Relaxed structures from a DFT study of these cases:
- H2 adsorbed on a full inhibitor layer of butanal (bound by butanal → C4H7O* + ½ H2; 3.8 per nm²) on bare Ru(0001)
- the reaction C4H7O* + H2 → butanal + H* at a full inhibitor layer of butanal (bound by butanal → C4H7O* + ½ H2; 3.8 per nm²) on bare Ru(0001)

They can include metastable forms and reference structures, such as a clean host or a free molecule. Learned potentials proposed many of the starting structures, and made any amorphous part.

A slab (C24H42O6Ru100), relaxed in r2SCAN+rVV10 with the first 50 atoms held:
172
Lattice="13.485 0 0 -6.7425 11.6784 0 0 0 27.5" pbc="T T F"
Ru 0 1.557 6
Ru 2.697 1.557 6
Ru 5.394 1.557 6
Ru 8.091 1.557 6
Ru 10.788 1.557 6
Ru -1.349 3.893 6
Ru 1.348 3.893 6
Ru 4.045 3.893 6
Ru 6.742 3.893 6
Ru 9.439 3.893 6
Ru -2.697 6.229 6
Ru 0 6.229 6
Ru 2.697 6.229 6
Ru 5.394 6.229 6
Ru 8.091 6.229 6
Ru -4.046 8.564 6
Ru -1.349 8.564 6
Ru 1.348 8.564 6
Ru 4.045 8.564 6
Ru 6.742 8.564 6
Ru -5.394 10.9 6
Ru -2.697 10.9 6
Ru 0 10.9 6
Ru 2.697 10.9 6
Ru 5.394 10.9 6
Ru 1.348 0.779 8.126
Ru 4.045 0.779 8.126
Ru 6.742 0.779 8.126
Ru 9.439 0.779 8.126
Ru 12.136 0.779 8.126
Ru 0 3.114 8.126
Ru 2.697 3.114 8.126
Ru 5.394 3.114 8.126
Ru 8.091 3.114 8.126
Ru 10.788 3.114 8.126
Ru -1.349 5.45 8.126
Ru 1.348 5.45 8.126
Ru 4.045 5.45 8.126
Ru 6.742 5.45 8.126
Ru 9.439 5.45 8.126
Ru -2.697 7.786 8.126
Ru 0 7.786 8.126
Ru 2.697 7.786 8.126
Ru 5.394 7.786 8.126
Ru 8.091 7.786 8.126
Ru -4.046 10.121 8.126
Ru -1.349 10.121 8.126
Ru 1.348 10.121 8.126
Ru 4.045 10.121 8.126
Ru 6.742 10.121 8.126
Ru 5.397 1.55 10.249
Ru 2.686 1.557 10.233
Ru 8.085 1.56 10.243
Ru 10.8 1.553 10.222
Ru 9.439 3.879 10.246
Ru 5.396 6.215 10.244
Ru 8.071 6.236 10.237
Ru -1.349 8.558 10.237
Ru 4.041 8.564 10.245
Ru -2.69 10.883 10.232
Ru -0.014 10.907 10.246
Ru 2.691 10.891 10.229
Ru 5.388 10.899 10.243
Ru -0.004 1.562 10.267
Ru -1.345 3.882 10.27
Ru 1.348 3.889 10.26
Ru 4.042 3.884 10.253
Ru 6.731 3.89 10.3
Ru -2.7 6.236 10.262
Ru 0.004 6.217 10.256
Ru 2.683 6.232 10.263
Ru 6.745 8.55 10.252
Ru -4.055 8.556 10.276
Ru 1.343 8.555 10.256
Ru -5.409 10.894 10.264
Ru 4.002 0.731 12.324
Ru 9.397 0.734 12.34
Ru 1.351 0.77 12.297
Ru 6.77 0.787 12.298
Ru 12.148 0.786 12.272
Ru 2.76 3.112 12.299
Ru 5.33 3.102 12.328
Ru 8.145 3.109 12.294
Ru 10.727 3.113 12.316
Ru -1.373 5.438 12.272
Ru 1.318 5.436 12.334
Ru 4.039 5.446 12.275
Ru 9.434 5.454 12.277
Ru 0.014 7.768 12.307
Ru 2.704 7.801 12.312
Ru 8.098 7.767 12.343
Ru -4.07 10.111 12.283
Ru -1.317 10.118 12.303
Ru 1.353 10.121 12.262
Ru 6.668 10.137 12.323
Ru 4.096 10.16 12.275
Ru -0.028 3.094 12.394
Ru 6.72 5.415 12.388
Ru -2.668 7.759 12.371
Ru 5.308 7.76 12.376
O 3.878 2.789 14.15
O 9.457 2.866 14.121
H 3.156 8.509 14.132
O 5.234 9.991 14.093
C 2.832 0.573 14.211
H 1.849 1.125 14.221
C 7.972 6.112 14.231
H -0.263 7.986 14.208
C -1.295 8.53 14.179
C 8.389 0.653 14.287
H 7.396 1.172 14.325
H 8.94 5.516 14.278
C 4.07 7.85 14.28
O -1.244 9.829 14.335
H -4.094 10.028 14.263
C 3.957 1.455 14.371
C 9.52 1.533 14.357
O 1.002 5.217 14.356
O 8.077 7.421 14.357
C 5.243 8.665 14.384
C 0.821 3.918 14.494
H 1.242 10.199 14.513
C -0.435 3.27 14.582
C 6.783 5.398 14.575
C -2.385 7.691 14.566
H -1.305 3.916 14.676
H -1.165 5.946 14.663
H 12.401 1.208 14.816
H 1.707 3.347 14.795
H 3.551 5.789 14.826
H 10.374 1.202 14.948
H 6.012 6.084 14.897
C -3.965 10.926 14.938
H 4.786 1.132 15.005
H 7.59 3.463 15.038
H -3.23 8.203 15.02
H 6.07 8.342 15.018
C 1.695 11.043 15.077
H -2.832 5.664 15.17
C -2.011 6.383 15.214
H 2.743 10.768 15.239
H 5.848 3.613 15.267
C 3.773 6.757 15.299
C -0.549 1.991 15.378
C 6.804 4.13 15.391
H -2.996 10.727 15.4
H -6.077 10.922 15.424
H 1.695 7.305 15.539
H 0.448 1.582 15.553
H 4.64 6.607 15.947
C -5.114 10.815 15.931
C 2.582 7.17 16.161
H -0.112 11.377 16.217
H -5.098 9.839 16.418
C 0.941 11.154 16.399
H 11.246 2.657 16.57
C -1.244 2.228 16.717
C -1.569 6.567 16.667
H -0.709 7.238 16.728
H 2.796 8.107 16.683
H -5.035 11.589 16.7
C 7.04 4.442 16.872
H 2.352 6.401 16.901
H 8.109 0.272 17.015
H 8.006 4.934 17.015
H 0.99 10.217 16.958
H -1.285 5.609 17.109
H 12.133 1.296 17.276
H -0.669 2.928 17.329
H 6.267 5.106 17.267
H -2.376 6.996 17.267
H 7.034 3.527 17.469

A slab (C24H44O6Ru100), relaxed in r2SCAN+rVV10 with the first 50 atoms held:
174
Lattice="13.485 0 0 -6.7425 11.6784 0 0 0 27.5" pbc="T T F"
Ru 0 1.557 6
Ru 2.697 1.557 6
Ru 5.394 1.557 6
Ru 8.091 1.557 6
Ru 10.788 1.557 6
Ru -1.349 3.893 6
Ru 1.348 3.893 6
Ru 4.045 3.893 6
Ru 6.742 3.893 6
Ru 9.439 3.893 6
Ru -2.697 6.229 6
Ru 0 6.229 6
Ru 2.697 6.229 6
Ru 5.394 6.229 6
Ru 8.091 6.229 6
Ru -4.046 8.564 6
Ru -1.349 8.564 6
Ru 1.348 8.564 6
Ru 4.045 8.564 6
Ru 6.742 8.564 6
Ru -5.394 10.9 6
Ru -2.697 10.9 6
Ru 0 10.9 6
Ru 2.697 10.9 6
Ru 5.394 10.9 6
Ru 1.348 0.779 8.126
Ru 4.045 0.779 8.126
Ru 6.742 0.779 8.126
Ru 9.439 0.779 8.126
Ru 12.136 0.779 8.126
Ru 0 3.114 8.126
Ru 2.697 3.114 8.126
Ru 5.394 3.114 8.126
Ru 8.091 3.114 8.126
Ru 10.788 3.114 8.126
Ru -1.349 5.45 8.126
Ru 1.348 5.45 8.126
Ru 4.045 5.45 8.126
Ru 6.742 5.45 8.126
Ru 9.439 5.45 8.126
Ru -2.697 7.786 8.126
Ru 0 7.786 8.126
Ru 2.697 7.786 8.126
Ru 5.394 7.786 8.126
Ru 8.091 7.786 8.126
Ru -4.046 10.121 8.126
Ru -1.349 10.121 8.126
Ru 1.348 10.121 8.126
Ru 4.045 10.121 8.126
Ru 6.742 10.121 8.126
Ru 2.684 1.558 10.236
Ru 5.387 1.557 10.231
Ru 10.786 1.559 10.235
Ru 5.395 6.217 10.237
Ru 8.074 6.236 10.234
Ru -1.351 8.557 10.235
Ru 4.041 8.567 10.243
Ru 6.749 8.554 10.247
Ru -2.685 10.886 10.232
Ru -0.008 10.888 10.226
Ru 5.399 10.897 10.24
Ru -0.005 1.569 10.275
Ru 8.096 1.559 10.257
Ru -1.344 3.882 10.27
Ru 1.349 3.891 10.268
Ru 4.042 3.884 10.256
Ru 6.725 3.892 10.278
Ru 9.442 3.882 10.259
Ru -2.697 6.237 10.257
Ru 0.005 6.221 10.252
Ru 2.689 6.235 10.255
Ru -4.053 8.552 10.273
Ru 1.35 8.564 10.253
Ru -5.409 10.897 10.257
Ru 2.677 10.914 10.255
Ru 3.991 0.73 12.313
Ru 1.344 0.767 12.296
Ru 6.742 0.786 12.317
Ru 12.138 0.786 12.282
Ru 2.758 3.111 12.311
Ru 5.325 3.108 12.318
Ru 8.076 3.102 12.281
Ru 10.772 3.105 12.33
Ru -1.366 5.44 12.273
Ru 4.047 5.45 12.27
Ru 9.441 5.448 12.279
Ru 1.341 5.466 12.319
Ru 0.022 7.776 12.297
Ru 2.708 7.817 12.309
Ru 8.098 7.767 12.339
Ru -4.07 10.107 12.279
Ru -1.314 10.102 12.297
Ru 1.361 10.125 12.272
Ru 4.093 10.147 12.266
Ru 6.675 10.128 12.32
Ru 9.422 0.75 12.384
Ru 0.018 3.114 12.397
Ru 6.732 5.401 12.371
Ru -2.663 7.756 12.366
Ru 5.323 7.751 12.364
H 6.721 0.172 13.916
H 6.619 1.066 14.003
O 5.306 9.964 14.072
C 2.806 0.529 14.191
H 1.819 1.075 14.203
O 3.894 2.736 14.161
H 9.115 5.578 14.152
C 8.075 6.1 14.156
H -0.23 7.957 14.19
H 3.208 8.449 14.157
C -1.268 8.492 14.166
H -4.123 9.975 14.234
C 10.503 1.442 14.301
O 10.569 2.763 14.343
C 4.145 7.818 14.275
O -1.222 9.79 14.334
H 11.467 0.877 14.396
C 3.93 1.403 14.38
H 8.167 3.386 14.418
O 1.099 5.447 14.358
O 8.084 7.391 14.372
C 5.314 8.637 14.365
C 1.094 4.153 14.528
C 7.02 5.209 14.53
H -1.173 5.86 14.524
C 9.308 0.733 14.592
C -2.35 7.644 14.555
C -0.057 3.343 14.655
H -1.004 3.864 14.737
H 2.059 3.696 14.784
H 3.621 5.758 14.793
H 8.504 1.403 14.882
H 1.734 10.457 14.947
C -3.978 10.875 14.907
H 4.735 1.055 15.027
H 6.512 3.198 15.045
H -3.185 8.143 15.042
H 6.149 8.306 14.984
H -0.313 1.231 15.126
C 7.388 3.852 15.065
H 6.203 5.689 15.053
H -2.793 5.615 15.173
C -1.958 6.317 15.153
H 3.475 10.568 15.183
C 3.92 6.701 15.277
H -3 10.674 15.347
C 2.537 11.102 15.339
H -6.08 10.866 15.441
C 0.049 2.152 15.587
H 1.104 1.973 15.817
H 4.847 6.506 15.819
H 1.908 7.333 15.764
C -5.106 10.75 15.923
C 2.844 7.113 16.28
H -5.079 9.764 16.392
C 7.987 3.909 16.47
H 8.899 4.51 16.478
H -0.485 7.091 16.549
C -1.377 6.461 16.559
H 11.727 2.605 16.695
H -5.01 11.509 16.703
H 8.242 2.91 16.832
H 3.161 8.003 16.83
C 2.301 11.332 16.832
C -0.705 2.395 16.893
H 8.089 0.159 17.003
H -1.1 5.486 16.965
H 2.649 6.313 16.996
H 7.277 4.357 17.169
H -2.109 6.918 17.231
H 9.834 0.277 17.257
H -0.286 3.249 17.431
H 2.28 10.386 17.377
H -0.643 1.522 17.547

A slab (C24H44O6Ru100), relaxed in r2SCAN+rVV10 with the first 50 atoms held:
174
Lattice="13.485 0 0 -6.7425 11.6784 0 0 0 27.5" pbc="T T F"
Ru 0 1.557 6
Ru 2.697 1.557 6
Ru 5.394 1.557 6
Ru 8.091 1.557 6
Ru 10.788 1.557 6
Ru -1.349 3.893 6
Ru 1.348 3.893 6
Ru 4.045 3.893 6
Ru 6.742 3.893 6
Ru 9.439 3.893 6
Ru -2.697 6.229 6
Ru 0 6.229 6
Ru 2.697 6.229 6
Ru 5.394 6.229 6
Ru 8.091 6.229 6
Ru -4.046 8.564 6
Ru -1.349 8.564 6
Ru 1.348 8.564 6
Ru 4.045 8.564 6
Ru 6.742 8.564 6
Ru -5.394 10.9 6
Ru -2.697 10.9 6
Ru 0 10.9 6
Ru 2.697 10.9 6
Ru 5.394 10.9 6
Ru 1.348 0.779 8.126
Ru 4.045 0.779 8.126
Ru 6.742 0.779 8.126
Ru 9.439 0.779 8.126
Ru 12.136 0.779 8.126
Ru 0 3.114 8.126
Ru 2.697 3.114 8.126
Ru 5.394 3.114 8.126
Ru 8.091 3.114 8.126
Ru 10.788 3.114 8.126
Ru -1.349 5.45 8.126
Ru 1.348 5.45 8.126
Ru 4.045 5.45 8.126
Ru 6.742 5.45 8.126
Ru 9.439 5.45 8.126
Ru -2.697 7.786 8.126
Ru 0 7.786 8.126
Ru 2.697 7.786 8.126
Ru 5.394 7.786 8.126
Ru 8.091 7.786 8.126
Ru -4.046 10.121 8.126
Ru -1.349 10.121 8.126
Ru 1.348 10.121 8.126
Ru 4.045 10.121 8.126
Ru 6.742 10.121 8.126
Ru 2.684 1.558 10.237
Ru 5.388 1.556 10.233
Ru 10.784 1.555 10.236
Ru 5.398 6.213 10.236
Ru 8.073 6.236 10.233
Ru -1.35 8.559 10.233
Ru 4.036 8.571 10.24
Ru 6.749 8.555 10.245
Ru -2.685 10.886 10.231
Ru -0.008 10.89 10.228
Ru 5.397 10.898 10.245
Ru -0.005 1.569 10.276
Ru 8.101 1.556 10.261
Ru -1.342 3.882 10.266
Ru 1.35 3.891 10.268
Ru 4.041 3.882 10.257
Ru 6.725 3.891 10.279
Ru 9.439 3.882 10.256
Ru -2.697 6.236 10.254
Ru 0.005 6.224 10.251
Ru 2.69 6.236 10.255
Ru -4.053 8.553 10.271
Ru 1.352 8.562 10.254
Ru -5.409 10.898 10.255
Ru 2.681 10.918 10.266
Ru 3.99 0.73 12.315
Ru 1.343 0.765 12.296
Ru 6.74 0.793 12.32
Ru 12.135 0.79 12.292
Ru 2.756 3.11 12.312
Ru 5.324 3.109 12.319
Ru 8.079 3.101 12.282
Ru 10.77 3.114 12.314
Ru -1.365 5.442 12.269
Ru 4.052 5.446 12.271
Ru 9.44 5.448 12.276
Ru 1.336 5.47 12.318
Ru 0.021 7.776 12.294
Ru 2.712 7.806 12.305
Ru 5.325 7.751 12.339
Ru 8.101 7.769 12.335
Ru -4.071 10.108 12.277
Ru -1.319 10.104 12.294
Ru 1.36 10.124 12.278
Ru 4.097 10.142 12.278
Ru 6.676 10.123 12.319
Ru 9.428 0.744 12.415
Ru 0.022 3.114 12.393
Ru 6.734 5.401 12.377
Ru -2.664 7.754 12.362
H 6.704 0.224 13.928
H 6.651 1.128 13.993
H 9.126 5.563 14.145
C 8.093 6.101 14.148
O 5.348 9.898 14.074
C 2.8 0.525 14.19
H 1.812 1.072 14.199
O 3.876 2.737 14.167
H -0.245 7.969 14.192
C -1.289 8.489 14.162
H 3.247 8.451 14.218
H -4.125 9.971 14.233
H 11.547 0.987 14.346
C 10.548 1.508 14.264
O 10.562 2.83 14.326
C 4.15 7.783 14.277
C 5.351 8.561 14.344
O -1.268 9.788 14.322
C 3.919 1.403 14.382
H 8.111 3.376 14.449
O 1.037 5.482 14.358
O 8.118 7.393 14.367
C 1.085 4.189 14.532
C 7.023 5.237 14.541
H -1.22 5.823 14.511
H 1.423 9.845 14.531
C 9.413 0.738 14.645
C -2.364 7.634 14.553
C -0.039 3.339 14.653
H -1.002 3.832 14.731
H 4.361 5.656 14.747
H 2.066 3.772 14.795
H 8.579 1.366 14.947
H 6.202 8.219 14.93
C -3.989 10.872 14.907
H 4.727 1.057 15.029
H -3.203 8.131 15.033
H -0.237 1.226 15.147
H 6.457 3.249 15.08
C 7.353 3.876 15.093
H 6.239 5.755 15.081
H 2.831 6.373 15.149
H -2.821 5.626 15.216
C -1.973 6.309 15.156
C 3.904 6.569 15.164
H 3.728 10.642 15.22
H -3.013 10.673 15.354
H -6.094 10.847 15.428
C 1.624 10.272 15.533
C 2.83 11.189 15.509
C 0.1 2.161 15.598
H 1.16 2.014 15.832
H 0.709 10.785 15.835
C -5.122 10.743 15.917
H 1.777 9.421 16.202
H -5.09 9.76 16.39
C 7.95 3.936 16.499
H 8.886 4.498 16.498
C -1.341 6.464 16.539
H -0.428 7.061 16.483
H 3.008 11.546 16.535
C 4.362 6.762 16.61
H 11.762 2.576 16.696
H 5.441 6.907 16.693
H -5.038 11.508 16.693
C -0.665 2.396 16.899
H 8.16 2.935 16.882
H -1.084 5.489 16.958
H 3.88 7.642 17.043
H 7.257 4.428 17.186
H 4.09 5.894 17.214
H -2.033 6.961 17.224
H -0.273 3.266 17.431
H -0.584 1.53 17.561

A slab (C24H42O6Ru100), relaxed in r2SCAN+rVV10 with the first 50 atoms held:
172
Lattice="13.485 0 0 -6.7425 11.6784 0 0 0 27.5" pbc="T T F"
Ru 0 1.557 6
Ru 2.697 1.557 6
Ru 5.394 1.557 6
Ru 8.091 1.557 6
Ru 10.788 1.557 6
Ru -1.349 3.893 6
Ru 1.348 3.893 6
Ru 4.045 3.893 6
Ru 6.742 3.893 6
Ru 9.439 3.893 6
Ru -2.697 6.229 6
Ru 0 6.229 6
Ru 2.697 6.229 6
Ru 5.394 6.229 6
Ru 8.091 6.229 6
Ru -4.046 8.564 6
Ru -1.349 8.564 6
Ru 1.348 8.564 6
Ru 4.045 8.564 6
Ru 6.742 8.564 6
Ru -5.394 10.9 6
Ru -2.697 10.9 6
Ru 0 10.9 6
Ru 2.697 10.9 6
Ru 5.394 10.9 6
Ru 1.348 0.779 8.126
Ru 4.045 0.779 8.126
Ru 6.742 0.779 8.126
Ru 9.439 0.779 8.126
Ru 12.136 0.779 8.126
Ru 0 3.114 8.126
Ru 2.697 3.114 8.126
Ru 5.394 3.114 8.126
Ru 8.091 3.114 8.126
Ru 10.788 3.114 8.126
Ru -1.349 5.45 8.126
Ru 1.348 5.45 8.126
Ru 4.045 5.45 8.126
Ru 6.742 5.45 8.126
Ru 9.439 5.45 8.126
Ru -2.697 7.786 8.126
Ru 0 7.786 8.126
Ru 2.697 7.786 8.126
Ru 5.394 7.786 8.126
Ru 8.091 7.786 8.126
Ru -4.046 10.121 8.126
Ru -1.349 10.121 8.126
Ru 1.348 10.121 8.126
Ru 4.045 10.121 8.126
Ru 6.742 10.121 8.126
Ru 5.402 1.547 10.234
Ru 2.685 1.56 10.232
Ru 10.791 1.562 10.23
Ru 4.041 3.88 10.249
Ru 5.394 6.216 10.237
Ru 8.074 6.234 10.236
Ru -1.349 8.557 10.235
Ru 4.04 8.565 10.242
Ru 6.749 8.552 10.249
Ru -2.692 10.878 10.232
Ru -0.012 10.906 10.241
Ru 2.688 10.903 10.25
Ru 5.392 10.896 10.24
Ru -0.003 1.564 10.276
Ru 8.086 1.554 10.252
Ru -1.35 3.88 10.273
Ru 1.348 3.888 10.268
Ru 6.725 3.895 10.276
Ru 9.447 3.874 10.26
Ru -2.699 6.236 10.261
Ru 0.003 6.218 10.254
Ru 2.686 6.232 10.256
Ru -4.054 8.553 10.278
Ru 1.344 8.558 10.255
Ru -5.407 10.896 10.264
Ru 4.004 0.723 12.314
Ru 1.355 0.769 12.298
Ru 6.748 0.781 12.271
Ru 12.144 0.783 12.271
Ru 2.759 3.111 12.307
Ru 5.331 3.085 12.324
Ru 8.058 3.094 12.277
Ru -1.375 5.434 12.277
Ru 4.041 5.447 12.269
Ru 9.439 5.444 12.285
Ru 1.334 5.453 12.324
Ru 0.018 7.768 12.302
Ru 2.708 7.802 12.31
Ru 8.095 7.764 12.342
Ru -4.067 10.107 12.285
Ru -1.308 10.12 12.306
Ru 1.352 10.131 12.272
Ru 4.099 10.146 12.265
Ru 6.675 10.135 12.324
Ru 9.398 0.741 12.36
Ru -0.003 3.104 12.397
Ru 10.748 3.083 12.354
Ru 6.724 5.405 12.367
Ru -2.664 7.759 12.372
Ru 5.321 7.756 12.368
O 4.001 2.772 14.14
H 3.177 8.441 14.145
O 5.248 9.982 14.087
C 2.899 0.579 14.229
H 1.932 1.144 14.247
H 9.091 5.571 14.163
C 8.056 6.1 14.162
H -0.225 7.959 14.189
C -1.261 8.506 14.165
O 10.349 2.678 14.347
C 4.12 7.817 14.268
O -1.201 9.803 14.337
H -4.065 10.036 14.261
C 4.051 1.431 14.356
C 10.183 1.357 14.379
H 8.126 3.405 14.439
O 1.096 5.351 14.359
O 8.073 7.392 14.374
C 5.275 8.656 14.373
C 8.926 0.698 14.514
C 1.018 4.052 14.509
C 6.987 5.223 14.529
H -1.165 5.887 14.544
H 11.071 0.751 14.63
C -0.179 3.311 14.634
C -2.347 7.664 14.561
H 1.419 10.344 14.569
H 8.071 1.342 14.719
H -1.095 3.882 14.73
H 1.958 3.542 14.765
H 3.622 5.75 14.792
C -3.908 10.925 14.943
H 4.889 1.084 14.966
H -0.567 1.2 14.983
H 6.451 3.211 15.008
H 6.173 5.718 15.043
H -3.179 8.17 15.045
H 6.11 8.335 14.998
C 7.329 3.86 15.063
H -2.792 5.636 15.176
C -1.958 6.34 15.165
H 3.069 10.542 15.168
C 2.083 11.015 15.157
C 3.895 6.701 15.274
H -2.934 10.704 15.383
C -0.155 2.072 15.502
H -6.01 10.953 15.474
H 0.884 1.813 15.725
H 1.862 7.292 15.714
H 4.816 6.528 15.835
C -5.038 10.817 15.957
C 2.792 7.101 16.251
H -5.031 9.831 16.424
C 7.883 3.895 16.488
H 8.794 4.496 16.533
H 0.499 11.53 16.544
H 11.546 2.57 16.625
C -1.394 6.485 16.578
H -0.511 7.128 16.58
C 1.5 11.092 16.566
H -4.931 11.573 16.74
C -0.901 2.29 16.816
H 8.127 2.889 16.837
H 3.078 8.004 16.797
H -1.105 5.512 16.981
H 2.6 6.305 16.973
H 1.42 10.099 17.014
H 8.873 0.033 17.209
H 7.152 4.33 17.173
H -2.137 6.927 17.247
H 12.593 1.383 17.425
H -0.436 3.092 17.396

A slab (C20H36O5Ru100), relaxed in r2SCAN+rVV10 with the first 50 atoms held:
161
Lattice="13.485 0 0 -6.7425 11.6784 0 0 0 27.5" pbc="T T F"
Ru 0 1.557 6
Ru 2.697 1.557 6
Ru 5.394 1.557 6
Ru 8.091 1.557 6
Ru 10.788 1.557 6
Ru -1.349 3.893 6
Ru 1.348 3.893 6
Ru 4.045 3.893 6
Ru 6.742 3.893 6
Ru 9.439 3.893 6
Ru -2.697 6.229 6
Ru 0 6.229 6
Ru 2.697 6.229 6
Ru 5.394 6.229 6
Ru 8.091 6.229 6
Ru -4.046 8.564 6
Ru -1.349 8.564 6
Ru 1.348 8.564 6
Ru 4.045 8.564 6
Ru 6.742 8.564 6
Ru -5.394 10.9 6
Ru -2.697 10.9 6
Ru 0 10.9 6
Ru 2.697 10.9 6
Ru 5.394 10.9 6
Ru 1.348 0.779 8.126
Ru 4.045 0.779 8.126
Ru 6.742 0.779 8.126
Ru 9.439 0.779 8.126
Ru 12.136 0.779 8.126
Ru 0 3.114 8.126
Ru 2.697 3.114 8.126
Ru 5.394 3.114 8.126
Ru 8.091 3.114 8.126
Ru 10.788 3.114 8.126
Ru -1.349 5.45 8.126
Ru 1.348 5.45 8.126
Ru 4.045 5.45 8.126
Ru 6.742 5.45 8.126
Ru 9.439 5.45 8.126
Ru -2.697 7.786 8.126
Ru 0 7.786 8.126
Ru 2.697 7.786 8.126
Ru 5.394 7.786 8.126
Ru 8.091 7.786 8.126
Ru -4.046 10.121 8.126
Ru -1.349 10.121 8.126
Ru 1.348 10.121 8.126
Ru 4.045 10.121 8.126
Ru 6.742 10.121 8.126
Ru 2.687 1.559 10.23
Ru 5.399 1.551 10.237
Ru 10.787 1.56 10.242
Ru -1.344 3.884 10.247
Ru 4.042 3.887 10.244
Ru 5.4 6.209 10.243
Ru 8.075 6.227 10.237
Ru -1.347 8.557 10.236
Ru 1.353 8.564 10.244
Ru 4.039 8.572 10.245
Ru -2.685 10.884 10.233
Ru -0.005 10.899 10.23
Ru 2.686 10.901 10.244
Ru -0.002 1.559 10.256
Ru 8.087 1.558 10.268
Ru 1.351 3.896 10.253
Ru 6.735 3.894 10.283
Ru 9.445 3.883 10.254
Ru -2.703 6.238 10.264
Ru 0.011 6.217 10.254
Ru 2.684 6.235 10.264
Ru -4.049 8.551 10.275
Ru 6.745 8.554 10.25
Ru -5.411 10.892 10.262
Ru 5.392 10.896 10.252
Ru 3.991 0.732 12.318
Ru 1.355 0.771 12.292
Ru 6.797 0.751 12.302
Ru 9.444 0.778 12.295
Ru 12.121 0.8 12.282
Ru 2.761 3.11 12.291
Ru 8.12 3.061 12.316
Ru 10.773 3.112 12.286
Ru -1.371 5.434 12.268
Ru 1.316 5.428 12.344
Ru 4.044 5.443 12.28
Ru 9.451 5.422 12.308
Ru 0.036 7.782 12.301
Ru 2.706 7.814 12.323
Ru 8.102 7.771 12.333
Ru -4.064 10.108 12.281
Ru -1.3 10.127 12.297
Ru 6.673 10.125 12.33
Ru 1.372 10.168 12.272
Ru 4.079 10.18 12.307
Ru -0.031 3.088 12.381
Ru 5.331 3.103 12.356
Ru 6.746 5.402 12.394
Ru -2.656 7.759 12.371
Ru 5.325 7.753 12.353
H 6.735 2.27 13.323
O 3.854 2.798 14.148
O 5.274 9.938 14.093
C 2.836 0.57 14.207
H 1.842 1.107 14.212
H 9.11 5.643 14.198
C 8.082 6.175 14.177
H -0.209 8 14.189
C -1.245 8.545 14.163
H 3.177 8.467 14.152
O 0.965 5.11 14.348
C 4.099 7.803 14.255
O -1.191 9.842 14.322
H -4.097 10.026 14.259
C 3.946 1.466 14.371
O 8.108 7.473 14.362
C 5.271 8.615 14.379
C -0.57 3.228 14.538
C 0.719 3.815 14.476
H -1.409 3.917 14.628
C 7 5.321 14.565
C -2.333 7.709 14.568
H 12.053 1.241 14.69
H 3.635 5.7 14.697
H -1.125 5.953 14.679
H 1.568 3.209 14.811
H 8.124 3.494 14.788
C -3.948 10.923 14.932
H 4.793 1.147 14.981
H 6.18 5.875 15.005
H -3.168 8.232 15.029
H 6.099 8.278 15.004
H -2.779 5.706 15.24
C -1.95 6.416 15.24
C 3.843 6.653 15.216
C -0.786 1.926 15.272
H 6.45 3.389 15.304
C 7.322 4.047 15.306
H 0.167 1.408 15.394
H -2.97 10.724 15.375
H -6.052 10.895 15.449
H 1.758 7.13 15.527
H 4.728 6.486 15.835
C -5.08 10.82 15.945
C 2.66 6.981 16.122
H 11.07 2.634 16.516
H -5.042 9.859 16.46
C 12.045 2.154 16.633
C 7.765 4.337 16.741
C -1.467 6.634 16.675
H -0.598 7.296 16.696
H 2.86 7.89 16.694
H -5.005 11.617 16.689
H 8.665 4.958 16.755
H 2.464 6.163 16.817
H -1.179 5.684 17.133
H 11.894 1.209 17.158
H -0.818 2.801 17.257
H 7.982 3.412 17.279
H 6.987 4.873 17.289
H -2.251 7.087 17.286
